Relaxed point defects in Mo3WTe8 (P63/mmc)

Each is one defect in a periodic cell, named by the atoms that it adds and removes. Nearby atoms may have rearranged, and its site needn't be the most stable one. Unless it was free, the lattice is the bulk crystal's, which may come from another functional.

Te in place of one Mo atom (Mo17Te49W6, charge -1, atomic moments summing to 0.9 μB), relaxed in r2SCAN+rVV10:
72
Lattice="10.6268 6.1354 0 0 12.2707 0 0 0 14.1868" pbc="T T T"
Te 2.082 13.093 1.409
Te 6.997 4.087 1.684
Te 5.201 7.11 1.722
Te 1.722 7.217 1.692
Te 10.602 10.393 1.741
Te 8.831 13.399 1.727
Te 3.456 4.033 1.807
Te 8.694 7.072 1.764
Te 3.59 10.188 1.754
Te 7.144 10.167 1.781
Te 5.362 13.248 1.754
Te 10.621 16.436 1.796
Te 0.516 1.793 3.547
Mo 5.288 5.088 3.547
Mo 1.769 5.274 3.549
W 6.912 8.089 3.545
W 0.001 8.208 3.547
Mo 3.465 8.158 3.546
Mo 5.368 11.204 3.547
Mo 1.872 11.302 3.547
Mo 8.83 11.422 3.546
W 3.538 14.166 3.547
Mo 7.044 14.383 3.546
Mo 8.711 17.261 3.548
Te 3.457 4.032 5.288
Te 8.692 7.072 5.331
Te 3.591 10.186 5.339
Te 7.143 10.166 5.312
Te 5.364 13.248 5.338
Te 10.621 16.436 5.298
Te 6.996 4.085 5.41
Te 5.203 7.112 5.371
Te 1.723 7.218 5.402
Te 10.602 10.395 5.356
Te 8.831 13.397 5.367
Te 2.083 13.093 5.685
Te 1.768 5.106 8.84
Te 5.312 5.107 8.844
Te 3.541 8.169 8.846
Te 7.085 8.171 8.831
Te 10.622 8.174 8.842
Te 5.321 11.236 8.835
Te 8.858 11.24 8.84
Te 3.55 14.318 8.849
Te 7.086 14.311 8.848
Te 10.623 14.307 8.835
Te 8.852 17.377 8.837
Te 1.768 11.226 8.859
W 0.001 4.085 10.64
Mo 3.542 4.09 10.641
Mo 1.762 7.153 10.64
Mo 5.321 7.153 10.639
Mo 8.846 7.15 10.64
W 3.557 10.213 10.637
Mo 7.087 10.21 10.637
Mo 1.777 13.289 10.639
Mo 5.314 13.28 10.638
Mo 8.863 13.286 10.639
Mo 10.612 16.339 10.64
W 7.085 16.358 10.641
Te 1.767 5.107 12.441
Te 5.312 5.109 12.438
Te 3.543 8.172 12.431
Te 7.083 8.173 12.446
Te 10.623 8.173 12.437
Te 1.77 11.227 12.418
Te 5.32 11.236 12.44
Te 8.856 11.24 12.437
Te 3.55 14.316 12.429
Te 7.084 14.308 12.43
Te 10.621 14.308 12.447
Te 8.852 17.377 12.443

W in place of one Te atom (Mo18Te47W7, charge -2, atomic moments summing to 1.6 μB), loosely relaxed in r2SCAN+rVV10:
72
Lattice="10.6268 6.1354 0 0 12.2707 0 0 0 14.1868" pbc="T T T"
Te 1.771 1.03 1.727
Te 3.538 4.105 1.739
Te 7.079 4.097 1.732
Te 1.761 7.162 1.746
Te 5.3 7.164 1.748
Te 8.847 7.165 1.733
Te 3.536 10.232 1.729
Te 7.079 10.24 1.74
Te 10.623 10.235 1.723
Te 8.857 13.297 1.739
Te 10.622 16.364 1.746
Te 5.318 13.301 1.751
Mo -0.001 2.058 3.522
W 3.53 2.061 3.532
Mo 1.762 5.111 3.541
Mo 5.313 5.112 3.542
Mo 8.843 5.12 3.538
Mo 3.529 8.2 3.542
W 7.078 8.196 3.533
Mo 5.301 11.246 3.54
Mo 1.774 11.258 3.535
Mo 8.855 11.252 3.54
Mo 7.093 14.333 3.541
W 10.616 14.321 3.544
Te 1.759 1.038 5.334
Te 3.54 4.095 5.337
Te 7.084 4.101 5.348
Te 1.763 7.16 5.337
Te 5.309 7.168 5.331
Te 8.86 7.177 5.329
Te 3.533 10.239 5.347
Te 7.078 10.232 5.336
Te 10.622 10.22 5.345
Te 5.309 13.304 5.326
Te 8.854 13.295 5.342
Te 10.624 16.375 5.335
Te 0.004 8.101 8.748
Te 1.777 4.98 8.8
Te 5.333 5.149 8.85
Te 8.906 5.219 8.804
Te 3.511 8.203 8.783
Te 7.032 8.214 8.771
Te 8.863 11.11 8.8
Te 1.721 11.373 8.82
Te 3.612 14.34 8.764
Te 7.122 14.333 8.795
Te 5.3 11.278 8.852
W 10.622 7.567 9.471
W 0.009 3.909 10.531
Mo 3.604 4.022 10.618
Mo 1.774 7.118 10.566
Mo 5.279 7.241 10.618
W 3.494 10.232 10.601
Mo 7.04 10.167 10.627
Mo 8.875 13.245 10.568
Mo 5.355 13.364 10.622
Mo 10.62 16.248 10.567
W 7.142 16.378 10.599
Mo 8.553 7.222 10.74
Mo 2.073 13.399 10.732
Te 1.755 5.041 12.342
Te 8.896 11.17 12.347
Te -0.001 1.93 12.365
Te 5.35 5.149 12.371
Te 0.007 8.104 12.376
Te 3.474 8.189 12.393
Te 1.744 11.24 12.397
Te 5.279 11.276 12.375
Te 7.163 14.32 12.386
Te 8.881 17.353 12.415
Te 6.917 8.257 12.583
Te 3.725 14.398 12.586

W in place of one Te atom (Mo18Te47W7, charge +1, atomic moments summing to 0.8 μB), loosely relaxed in r2SCAN+rVV10:
72
Lattice="10.6268 6.1354 0 0 12.2707 0 0 0 14.1868" pbc="T T T"
Te 3.543 4.084 1.741
Te 1.768 7.15 1.743
Te 8.842 7.148 1.744
Te 5.31 7.15 1.74
Te 3.536 10.217 1.727
Te 7.077 10.219 1.739
Te 10.621 10.227 1.731
Te 1.775 13.28 1.736
Te 5.309 13.29 1.741
Te 8.85 13.285 1.739
Te 10.624 16.344 1.743
Te 7.083 16.353 1.73
W 3.533 2.041 3.535
Mo 1.762 5.098 3.535
Mo 5.318 5.105 3.537
Mo 3.541 8.182 3.536
W 7.075 8.179 3.538
Mo 10.626 8.178 3.517
Mo 1.77 11.236 3.534
Mo 5.299 11.239 3.532
Mo 8.853 11.237 3.536
Mo 7.083 14.316 3.536
W 10.617 14.303 3.538
Mo 8.849 17.369 3.536
Te 1.754 1.02 5.326
Te 3.54 4.082 5.327
Te 1.767 7.144 5.325
Te 5.312 7.154 5.333
Te 8.865 7.158 5.322
Te 3.535 10.223 5.337
Te 7.074 10.224 5.327
Te 10.621 10.197 5.334
Te 5.304 13.29 5.325
Te 8.849 13.28 5.332
Te 10.625 16.349 5.329
Te 7.085 16.355 5.337
Te 3.487 2.05 8.8
Te 1.766 5.044 8.805
Te 5.329 5.112 8.812
Te 8.902 5.144 8.807
Te 0.002 8.157 8.801
Te 3.542 8.17 8.818
Te 7.152 8.191 8.805
Te 8.873 11.184 8.825
Te 1.739 11.271 8.818
Te 5.302 11.25 8.811
Te 7.083 14.315 8.819
W 0.01 2.052 9.182
Mo 1.749 1.039 10.646
W 0.016 4.041 10.649
Mo 3.555 4.078 10.619
W 7.111 4.109 10.601
Mo 1.754 7.118 10.606
Mo 5.351 7.16 10.601
Mo 8.895 7.17 10.643
W 3.538 10.234 10.606
Mo 7.068 10.221 10.627
Mo 5.28 13.292 10.608
Mo 8.873 13.268 10.605
Mo 10.625 16.33 10.616
Te 5.348 5.124 12.396
Te 0 8.138 12.411
Te 3.544 8.168 12.38
Te 1.758 11.202 12.436
Te 8.824 11.242 12.444
Te 5.282 11.26 12.41
Te 7.086 14.314 12.38
Te 8.869 17.343 12.445
Te 0.006 2.039 12.521
Te 3.565 2.067 12.457
Te 1.818 5.108 12.453
Te 7.069 8.196 12.452

W in place of one Te atom (Mo18Te47W7, charge -1, atomic moments summing to 0.7 μB), relaxed in r2SCAN+rVV10:
72
Lattice="10.6268 6.1354 0 0 12.2707 0 0 0 14.1868" pbc="T T T"
Te 1.771 1.03 1.727
Te 3.537 4.106 1.742
Te 7.078 4.099 1.737
Te 1.76 7.164 1.745
Te 5.301 7.165 1.75
Te 8.845 7.167 1.733
Te 3.537 10.233 1.732
Te 7.08 10.24 1.74
Te 10.622 10.235 1.726
Te 8.856 13.298 1.74
Te 5.318 13.302 1.753
Te 10.621 16.366 1.751
W 3.529 2.06 3.531
Mo 1.762 5.116 3.54
Mo 5.311 5.115 3.543
Mo 8.84 5.125 3.539
Mo 3.528 8.198 3.541
W 7.078 8.196 3.533
Mo 10.625 8.189 3.521
Mo 5.303 11.247 3.539
Mo 1.774 11.263 3.536
Mo 8.853 11.253 3.539
Mo 7.093 14.333 3.542
W 10.617 14.319 3.545
Te 1.76 1.041 5.333
Te 3.537 4.095 5.335
Te 7.081 4.102 5.345
Te 1.763 7.161 5.338
Te 5.308 7.17 5.331
Te 8.857 7.18 5.33
Te 3.534 10.24 5.343
Te 7.078 10.233 5.336
Te 10.621 10.219 5.338
Te 5.308 13.305 5.325
Te 8.853 13.295 5.341
Te 10.623 16.377 5.331
Te 1.77 4.986 8.801
Te 5.321 5.146 8.833
Te 8.886 5.2 8.767
Te 0.004 8.154 8.764
Te 3.52 8.211 8.793
Te 7.052 8.198 8.792
Te 8.868 11.118 8.798
Te 5.313 11.273 8.832
Te 1.732 11.358 8.796
Te 3.606 14.334 8.773
Te 7.115 14.338 8.806
W 0.005 1.385 9.48
W 0.007 3.905 10.533
Mo 3.602 4.031 10.616
W 7.125 4.134 10.602
Mo 1.763 7.131 10.565
Mo 5.281 7.212 10.618
Mo 7.047 10.18 10.622
W 3.513 10.26 10.603
Mo 5.349 13.337 10.62
Mo 8.886 13.257 10.567
Mo 10.602 16.338 10.567
Mo 8.569 7.143 10.747
Mo 2.077 13.361 10.737
Te 1.747 5.047 12.338
Te 8.903 11.177 12.343
Te 0.002 1.917 12.36
Te 5.334 5.144 12.388
Te 0.005 8.142 12.362
Te 3.478 8.195 12.383
Te 1.753 11.229 12.417
Te 5.294 11.269 12.391
Te 7.154 14.322 12.375
Te 8.865 17.328 12.457
Te 6.933 8.245 12.562
Te 3.721 14.392 12.576

Mo in place of one Te atom (Mo19Te47W6, charge -2, atomic moments summing to 1.6 μB), loosely relaxed in r2SCAN+rVV10:
72
Lattice="10.6268 6.1354 0 0 12.2707 0 0 0 14.1868" pbc="T T T"
Te 1.773 1.034 1.733
Te 3.54 4.112 1.747
Te 7.082 4.102 1.74
Te 8.848 7.17 1.739
Te 3.538 10.236 1.735
Te 7.08 10.245 1.745
Te 10.625 10.241 1.728
Te 8.859 13.304 1.746
Te 1.762 7.169 1.751
Te 5.302 7.168 1.754
Te 5.319 13.306 1.757
Te 10.623 16.369 1.751
Mo 0.002 2.063 3.526
W 3.532 2.065 3.538
Mo 1.763 5.119 3.547
Mo 5.315 5.118 3.549
Mo 8.846 5.125 3.545
Mo 3.531 8.203 3.549
W 7.078 8.201 3.539
Mo 1.773 11.263 3.541
Mo 5.303 11.252 3.545
Mo 8.857 11.258 3.545
Mo 7.094 14.337 3.548
W 10.619 14.327 3.551
Te 1.761 1.043 5.339
Te 3.54 4.101 5.344
Te 1.765 7.165 5.345
Te 5.311 7.173 5.339
Te 8.861 7.183 5.333
Te 7.08 10.239 5.342
Te 10.624 10.225 5.35
Te 5.31 13.309 5.333
Te 8.856 13.299 5.348
Te 10.625 16.38 5.344
Te 7.085 4.106 5.355
Te 3.535 10.245 5.352
Te 3.604 2.082 8.773
Te 1.768 4.994 8.809
Te 8.897 5.222 8.808
Te 0.005 8.123 8.771
Te 3.515 8.208 8.792
Te 7.039 8.226 8.78
Te 8.872 11.123 8.816
Te 1.738 11.367 8.822
Te 7.122 14.34 8.801
Te 5.33 5.157 8.867
Te 5.306 11.287 8.874
Mo 10.626 7.541 9.46
W 0.014 3.959 10.571
Mo 3.586 4.037 10.629
Mo 1.779 7.128 10.58
Mo 5.281 7.256 10.629
W 3.492 10.233 10.614
Mo 7.055 10.178 10.642
Mo 8.869 13.259 10.583
Mo 5.358 13.386 10.632
Mo 10.624 16.28 10.575
W 7.147 16.379 10.608
Mo 8.562 7.235 10.742
Mo 2.067 13.401 10.735
Te 0.003 1.95 12.356
Te 1.758 5.065 12.369
Te 5.349 5.156 12.374
Te 0.007 8.13 12.379
Te 3.477 8.197 12.41
Te 8.895 11.193 12.373
Te 1.751 11.252 12.411
Te 5.282 11.288 12.38
Te 7.16 14.335 12.404
Te 8.879 17.371 12.425
Te 6.927 8.26 12.59
Te 3.714 14.405 12.588

Mo in place of one Te atom (Mo19Te47W6, charge +1, atomic moments summing to 0.8 μB), loosely relaxed in r2SCAN+rVV10:
72
Lattice="10.6268 6.1354 0 0 12.2707 0 0 0 14.1868" pbc="T T T"
Te 3.543 4.091 1.76
Te 7.082 4.09 1.755
Te 1.77 7.157 1.766
Te 5.313 7.158 1.762
Te 8.844 7.155 1.758
Te 3.539 10.224 1.752
Te 7.081 10.226 1.759
Te 10.623 10.235 1.75
Te 1.778 13.288 1.751
Te 5.311 13.296 1.762
Te 8.854 13.292 1.762
Te 10.625 16.356 1.76
Mo 0.001 2.049 3.532
W 3.534 2.047 3.554
Mo 1.764 5.105 3.557
Mo 5.315 5.112 3.559
Mo 8.851 5.11 3.556
Mo 3.543 8.187 3.557
W 7.081 8.185 3.557
Mo 1.771 11.247 3.554
Mo 5.305 11.245 3.554
Mo 8.855 11.243 3.558
Mo 7.084 14.321 3.557
W 10.621 14.316 3.558
Te 1.756 1.028 5.344
Te 1.769 7.155 5.347
Te 8.869 7.167 5.342
Te 0 10.226 5.349
Te 5.308 13.295 5.347
Te 3.54 4.088 5.35
Te 7.085 4.091 5.356
Te 5.315 7.16 5.352
Te 3.539 10.228 5.356
Te 7.08 10.227 5.351
Te 10.624 10.205 5.351
Te 8.854 13.29 5.352
Te 3.49 2.054 8.809
Te 1.752 5.062 8.813
Te 5.321 5.11 8.808
Te 8.897 5.156 8.814
Te 0.009 8.178 8.798
Te 3.549 8.18 8.814
Te 7.149 8.198 8.818
Te 8.877 11.196 8.829
Te 1.748 11.284 8.824
Te 5.312 11.254 8.806
Te 7.091 14.321 8.816
Mo 0.002 2.033 9.091
Mo 1.692 1.08 10.627
W 0.012 4.01 10.633
Mo 3.55 4.093 10.618
W 7.101 4.11 10.605
Mo 1.761 7.145 10.606
Mo 5.341 7.157 10.604
Mo 8.93 7.199 10.634
Mo 0 10.207 10.618
W 3.552 10.236 10.609
Mo 7.07 10.233 10.63
Mo 5.299 13.293 10.607
Mo 8.881 13.287 10.606
Te 3.553 2.069 12.436
Te 1.796 5.117 12.433
Te 5.337 5.126 12.403
Te 0.005 8.158 12.416
Te 3.55 8.178 12.388
Te 7.08 8.197 12.439
Te 1.761 11.234 12.42
Te 8.843 11.248 12.43
Te 5.294 11.266 12.417
Te 7.091 14.322 12.387
Te 8.867 17.368 12.431
Te 0.001 2.054 12.557

Mo in place of one Te atom (Mo19Te47W6, charge -1, atomic moments summing to 0.8 μB), loosely relaxed in r2SCAN+rVV10:
72
Lattice="10.6268 6.1354 0 0 12.2707 0 0 0 14.1868" pbc="T T T"
Te 1.774 1.034 1.735
Te 3.54 4.112 1.748
Te 7.081 4.104 1.743
Te 8.846 7.171 1.739
Te 3.539 10.238 1.739
Te 7.081 10.245 1.745
Te 10.624 10.242 1.73
Te 8.859 13.306 1.746
Te 1.763 7.17 1.75
Te 5.303 7.17 1.756
Te 5.32 13.307 1.758
Te 10.623 16.372 1.756
Mo 0 2.062 3.524
W 3.532 2.065 3.538
Mo 1.763 5.121 3.546
Mo 5.313 5.12 3.55
Mo 8.844 5.129 3.546
Mo 3.531 8.203 3.548
W 7.08 8.201 3.54
Mo 1.775 11.267 3.543
Mo 5.306 11.253 3.545
Mo 8.856 11.259 3.544
Mo 7.094 14.338 3.548
W 10.62 14.326 3.551
Te 1.761 1.047 5.337
Te 3.539 4.101 5.342
Te 1.766 7.167 5.344
Te 5.311 7.174 5.338
Te 8.861 7.185 5.334
Te 3.539 10.244 5.35
Te 7.081 10.24 5.341
Te 10.623 10.226 5.343
Te 5.31 13.31 5.332
Te 8.855 13.3 5.346
Te 10.625 16.381 5.34
Te 7.083 4.106 5.352
Te 3.6 2.078 8.779
Te 1.762 4.997 8.814
Te 8.875 5.204 8.78
Te 0.005 8.159 8.779
Te 3.523 8.217 8.802
Te 7.053 8.216 8.795
Te 8.877 11.13 8.818
Te 1.752 11.353 8.8
Te 7.113 14.342 8.813
Te 5.317 5.154 8.851
Te 5.318 11.283 8.852
Mo 0.007 1.353 9.47
W 0.011 3.94 10.572
Mo 3.587 4.044 10.629
W 7.124 4.131 10.613
Mo 1.768 7.142 10.58
Mo 5.285 7.229 10.63
Mo 7.057 10.19 10.638
W 3.515 10.261 10.617
Mo 8.879 13.272 10.584
Mo 5.349 13.355 10.632
Mo 10.613 16.358 10.566
Mo 8.575 7.18 10.745
Mo 2.066 13.372 10.736
Te 0.004 1.937 12.362
Te 1.748 5.069 12.364
Te 5.333 5.152 12.393
Te 0.006 8.168 12.368
Te 3.482 8.204 12.401
Te 1.756 11.244 12.423
Te 8.902 11.198 12.368
Te 5.297 11.281 12.399
Te 7.15 14.334 12.397
Te 8.867 17.352 12.451
Te 6.938 8.253 12.574
Te 3.709 14.398 12.582

One interstitial W atom (Mo42Te112W15, charge +4), relaxed in r2SCAN+rVV10:
169
Lattice="7.0845 0 -14.1868 3.5423 18.4061 0 17.7113 6.1354 0" pbc="T T T"
W 14.17 18.403 -14.181
Te 8.888 1.021 -12.372
Te 7.073 4.107 -12.436
Te 10.617 4.096 -12.422
Te 14.17 4.11 -12.439
Te 17.714 4.097 -12.444
Te 12.394 7.148 -12.425
Te 8.846 7.153 -12.422
Te 15.938 7.163 -12.439
Te 19.473 7.162 -12.44
Te 23.006 7.164 -12.435
Te 10.62 10.213 -12.443
Te 14.162 10.215 -12.441
Te 17.706 10.222 -12.449
Te 21.241 10.234 -12.441
Te 8.862 13.293 -12.427
Te 12.383 13.274 -12.437
Te 15.942 13.277 -12.447
Te 19.465 13.302 -12.434
Te 23.012 13.306 -12.437
Te 10.616 16.361 -12.431
Te 14.13 16.373 -12.4
Te 17.704 16.366 -12.441
Te 21.244 16.371 -12.44
Te 24.792 16.362 -12.435
Te 19.495 19.434 -12.45
Te 23.031 19.433 -12.438
Te 15.888 19.465 -12.374
Te 24.798 22.505 -12.434
Mo 14.17 14.299 -10.65
W 21.255 20.456 -10.65
Mo 7.069 2.056 -10.641
W 10.612 2.109 -10.56
Mo 8.849 5.1 -10.623
Mo 12.39 5.096 -10.624
Mo 15.939 5.114 -10.646
Mo 19.482 5.118 -10.642
W 7.071 8.185 -10.637
Mo 10.623 8.18 -10.633
W 14.169 8.178 -10.64
Mo 17.707 8.188 -10.642
W 21.24 8.187 -10.646
Mo 8.861 11.24 -10.638
Mo 12.388 11.236 -10.643
Mo 15.938 11.242 -10.648
Mo 19.464 11.249 -10.645
Mo 23.015 11.256 -10.644
W 10.639 14.326 -10.632
W 17.683 14.328 -10.64
Mo 21.237 14.328 -10.642
Mo 8.862 17.393 -10.63
Mo 12.35 17.36 -10.588
Mo 15.955 17.366 -10.618
Mo 19.465 17.397 -10.642
Mo 23.017 17.388 -10.641
Mo 17.731 20.461 -10.65
Mo 24.799 20.461 -10.64
Te 21.24 10.235 -8.85
Te 19.465 13.3 -8.85
Te 5.298 1.041 -8.843
Te 7.06 4.095 -8.836
Te 10.618 4.135 -8.785
Te 14.178 4.088 -8.838
Te 8.841 7.166 -8.841
Te 12.401 7.162 -8.84
Te 15.938 7.159 -8.846
Te 19.476 7.164 -8.846
Te 7.077 10.231 -8.843
Te 10.624 10.222 -8.832
Te 14.166 10.223 -8.846
Te 17.703 10.228 -8.841
Te 8.858 13.291 -8.848
Te 12.403 13.283 -8.845
Te 15.93 13.285 -8.844
Te 23.009 13.303 -8.845
Te 10.598 16.348 -8.804
Te 14.166 16.343 -8.831
Te 17.711 16.362 -8.826
Te 21.244 16.371 -8.843
Te 12.373 19.437 -8.813
Te 15.955 19.439 -8.833
Te 19.489 19.442 -8.846
Te 23.023 19.436 -8.849
Te 21.252 22.499 -8.849
Te 24.789 22.504 -8.839
Te 3.545 2.063 -5.357
Te 7.112 2.058 -5.382
Te 7.086 8.184 -5.353
Te 17.709 8.181 -5.364
Te 7.092 14.271 -5.401
Te 8.88 17.374 -5.375
Te 23.008 23.508 -5.355
Te 5.307 5.123 -5.341
Te 8.853 5.115 -5.338
Te 12.399 5.105 -5.338
Te 15.933 5.099 -5.341
Te 10.633 8.175 -5.343
Te 14.177 8.17 -5.343
Te 5.31 11.244 -5.346
Te 8.869 11.24 -5.345
Te 12.412 11.238 -5.341
Te 15.955 11.242 -5.336
Te 19.492 11.256 -5.342
Te 10.65 14.311 -5.35
Te 14.181 14.307 -5.336
Te 17.719 14.314 -5.345
Te 21.256 14.318 -5.34
Te 12.412 17.365 -5.343
Te 15.946 17.377 -5.34
Te 19.483 17.382 -5.34
Te 14.175 20.443 -5.347
Te 17.711 20.449 -5.336
Te 21.243 20.453 -5.348
W 7.072 4.079 -3.554
Mo 19.466 7.176 -3.572
Mo 7.087 10.226 -3.553
Mo 5.32 13.31 -3.562
Mo 8.861 13.307 -3.563
W 7.098 16.299 -3.627
Mo 12.39 19.419 -3.556
Mo 8.901 19.451 -3.599
Mo 3.54 4.105 -3.536
Mo 10.623 4.081 -3.546
Mo 15.957 7.145 -3.546
Mo 5.322 7.17 -3.543
Mo 8.85 7.166 -3.548
Mo 12.405 7.153 -3.545
W 10.639 10.221 -3.549
Mo 14.184 10.213 -3.544
W 17.738 10.212 -3.547
Mo 12.406 13.286 -3.542
Mo 15.958 13.292 -3.542
Mo 19.484 13.3 -3.538
Mo 10.64 16.35 -3.546
W 14.182 16.354 -3.54
Mo 17.715 16.354 -3.544
W 21.253 16.364 -3.546
Mo 15.939 19.424 -3.544
Mo 19.483 19.428 -3.54
W 17.709 22.492 -3.536
Mo 21.233 22.487 -3.537
Te 3.578 2.026 -1.786
Te 8.848 5.112 -1.759
Te 10.63 8.179 -1.751
Te 15.957 11.239 -1.753
Te 5.317 11.258 -1.761
Te 8.864 11.253 -1.764
Te 7.093 14.311 -1.764
Te 5.367 17.353 -1.813
Te 8.822 17.385 -1.814
Te 12.415 17.377 -1.751
Te 14.165 20.443 -1.752
Te 10.635 20.45 -1.755
Te 5.326 5.131 -1.749
Te 12.391 5.109 -1.748
Te 3.548 8.191 -1.745
Te 7.091 8.193 -1.743
Te 14.179 8.17 -1.747
Te 17.719 8.175 -1.747
Te 12.41 11.236 -1.749
Te 19.48 11.263 -1.74
Te 10.637 14.3 -1.75
Te 14.181 14.307 -1.746
Te 17.715 14.319 -1.738
Te 15.948 17.379 -1.746
Te 19.484 17.379 -1.747
Te 17.708 20.445 -1.742
Te 21.253 20.433 -1.746
Te 19.47 23.514 -1.737
